Relaxed point defects in WTeSe (P-6m2)

Each is one defect in a periodic cell, named by the atoms that it adds and removes. Nearby atoms may have rearranged, and its site needn't be the most stable one. Unless it was free, the lattice is the bulk crystal's, which may come from another functional.

W in place of one Te atom (Se18Te17W19, charge -2), relaxed in r2SCAN+rVV10:
54
Lattice="10.2365 0 0 5.1183 8.8651 0 0 0 13.7054" pbc="T T T"
W 5.136 2.955 0.046
W 3.431 5.94 0.047
W 10.146 5.946 0.021
W 8.529 8.808 0.024
W 11.791 2.826 0.111
W 11.969 8.841 0.087
W 9.641 1.609 1.272
Te 11.875 4.873 1.848
Te 3.351 1.937 1.882
Te 6.898 1.996 1.938
Te 5.129 4.929 1.868
Te 8.536 4.972 1.93
Te 6.852 7.876 1.905
Te 10.247 7.889 1.892
Te 13.709 7.909 1.975
Se 3.43 0.014 5.217
Se 6.846 0.012 5.216
Se 10.242 0.024 5.208
Se 1.713 2.967 5.221
Se 5.135 2.968 5.223
Se 8.563 2.963 5.214
Se 3.424 5.924 5.204
Se 6.844 5.923 5.236
Se 10.26 5.928 5.209
W 3.43 1.983 6.842
W 6.858 1.984 6.842
W 8.581 4.94 6.845
W 5.116 4.951 6.843
W 11.962 4.958 6.84
W 6.83 7.915 6.843
W 10.259 7.889 6.839
W 13.665 7.879 6.845
W 10.245 1.973 6.855
Se 6.839 5.924 8.449
Se 0.006 0.006 8.48
Se 3.432 0.015 8.465
Se 6.842 0.012 8.463
Se 1.721 2.974 8.467
Se 5.136 2.971 8.465
Se 8.547 2.969 8.473
Se 3.422 5.918 8.481
Se 10.266 5.934 8.472
Te 8.542 5.044 11.704
Te 6.94 7.837 11.719
Te 10.156 1.914 11.891
Te 6.823 1.971 11.901
Te 5.095 4.911 11.907
Te 13.629 7.848 11.853
Te 10.289 7.918 11.901
Te 3.374 1.987 11.955
Te 11.926 4.871 11.986
W 8.475 3.231 13.63
W 5.266 8.648 13.61
W 6.859 5.918 13.7

One W vacancy (Se38Te38W37, charge -4), relaxed in r2SCAN+rVV10:
113
Lattice="-11.9426 -8.8651 0 -13.6487 5.9101 0 -6.8243 0 -13.7054" pbc="T T T"
W -20.476 -5.91 -13.691
W -17.057 -5.908 -13.685
W -18.764 -2.957 -13.7
W -27.298 -0.004 -13.702
W -6.826 -0.004 -13.688
W -22.178 2.959 -13.702
Te -27.296 -3.948 -11.862
Te -23.884 -3.948 -11.862
Te -13.645 -3.939 -11.857
Te -25.59 -0.993 -11.859
Te -22.179 -0.988 -11.859
Te -18.763 -0.985 -11.857
Te -15.35 -0.981 -11.867
Te -11.945 -0.981 -11.863
Te -23.887 1.969 -11.86
Te -20.469 1.969 -11.855
Te -17.053 1.969 -11.867
Te -13.649 1.969 -11.879
Te -22.184 -6.896 -11.848
Te -18.768 -6.897 -11.832
Te -15.35 -6.9 -11.84
Te -20.472 -3.94 -11.842
Te -17.056 -3.938 -11.839
Te -8.534 -0.985 -11.841
Te -18.763 4.92 -11.844
Se -13.582 -5.865 -8.485
Se -20.598 -5.846 -8.46
Se -8.522 -3.038 -8.488
Se -25.655 -2.936 -8.482
Se -22.256 -2.926 -8.486
Se -15.27 -2.909 -8.49
Se -11.891 -2.917 -8.482
Se -20.463 -0.067 -8.479
Se -17.046 -0.052 -8.477
Se -23.886 -0.002 -8.492
Se -13.613 0.036 -8.478
Se -18.765 2.858 -8.484
Se -15.406 2.968 -8.478
Se -12.026 2.996 -8.483
Se -16.946 -5.838 -8.443
Se -18.764 -3.041 -8.444
Se -29.083 -2.917 -8.443
Se -6.827 -0.14 -8.443
Se -10.171 0.042 -8.449
W -15.279 -6.802 -6.852
W -10.229 -3.971 -6.854
W -23.956 -3.904 -6.854
W -20.592 -3.921 -6.857
W -16.93 -3.904 -6.853
W -13.581 -3.896 -6.855
W -8.501 -1.104 -6.854
W -5.159 -1.109 -6.851
W -25.571 -0.97 -6.855
W -22.211 -0.984 -6.855
W -18.758 -1.045 -6.855
W -15.296 -0.966 -6.854
W -11.902 -0.951 -6.855
W -20.47 1.889 -6.854
W -17.065 1.907 -6.854
W -13.7 2.002 -6.853
W -10.321 2.055 -6.857
W -15.412 4.944 -6.853
Se -20.579 -5.856 -5.273
Se -16.934 -5.829 -5.251
Se -18.765 -3.041 -5.265
Se -6.825 -0.15 -5.252
Se -10.171 0.043 -5.262
Se -3.49 0.039 -5.262
Se -13.579 -5.863 -5.224
Se -8.523 -3.04 -5.221
Se -25.654 -2.936 -5.227
Se -22.253 -2.928 -5.224
Se -15.269 -2.908 -5.218
Se -11.891 -2.916 -5.227
Se -20.463 -0.068 -5.23
Se -17.046 -0.053 -5.231
Se -23.885 -0.003 -5.217
Se -13.612 0.035 -5.23
Se -18.765 2.855 -5.222
Se -15.405 2.968 -5.229
Se -12.022 2.996 -5.225
Te -15.345 -6.897 -1.858
Te -20.475 -3.939 -1.867
Te -17.057 -3.942 -1.864
Te -18.769 -0.991 -1.851
Te -11.941 -0.989 -1.85
Te -8.531 -0.991 -1.865
Te -5.113 -0.986 -1.865
Te -10.238 1.969 -1.87
Te -6.822 1.97 -1.876
Te -11.94 -6.897 -1.828
Te -23.888 -3.937 -1.844
Te -13.644 -3.947 -1.845
Te -10.237 -3.947 -1.84
Te -6.824 -3.944 -1.849
Te -22.184 -0.985 -1.839
Te -15.352 -0.99 -1.848
Te -17.057 1.969 -1.849
Te -13.649 1.97 -1.848
Te -15.352 4.929 -1.846
W -17.054 -5.911 -0.015
W -22.176 -2.958 0.001
W -18.767 -2.961 -0.005
W -15.352 -2.96 -0.001
W -8.53 -2.956 0
W -5.116 -2.951 -0.005
W -17.061 -0.003 -0.003
W -13.647 -0.001 0
W -10.235 0.001 -0.007
W -6.822 -0.003 -0.02
W -3.411 0.001 0
W -11.939 2.953 -0.002
W -8.533 2.957 -0.021
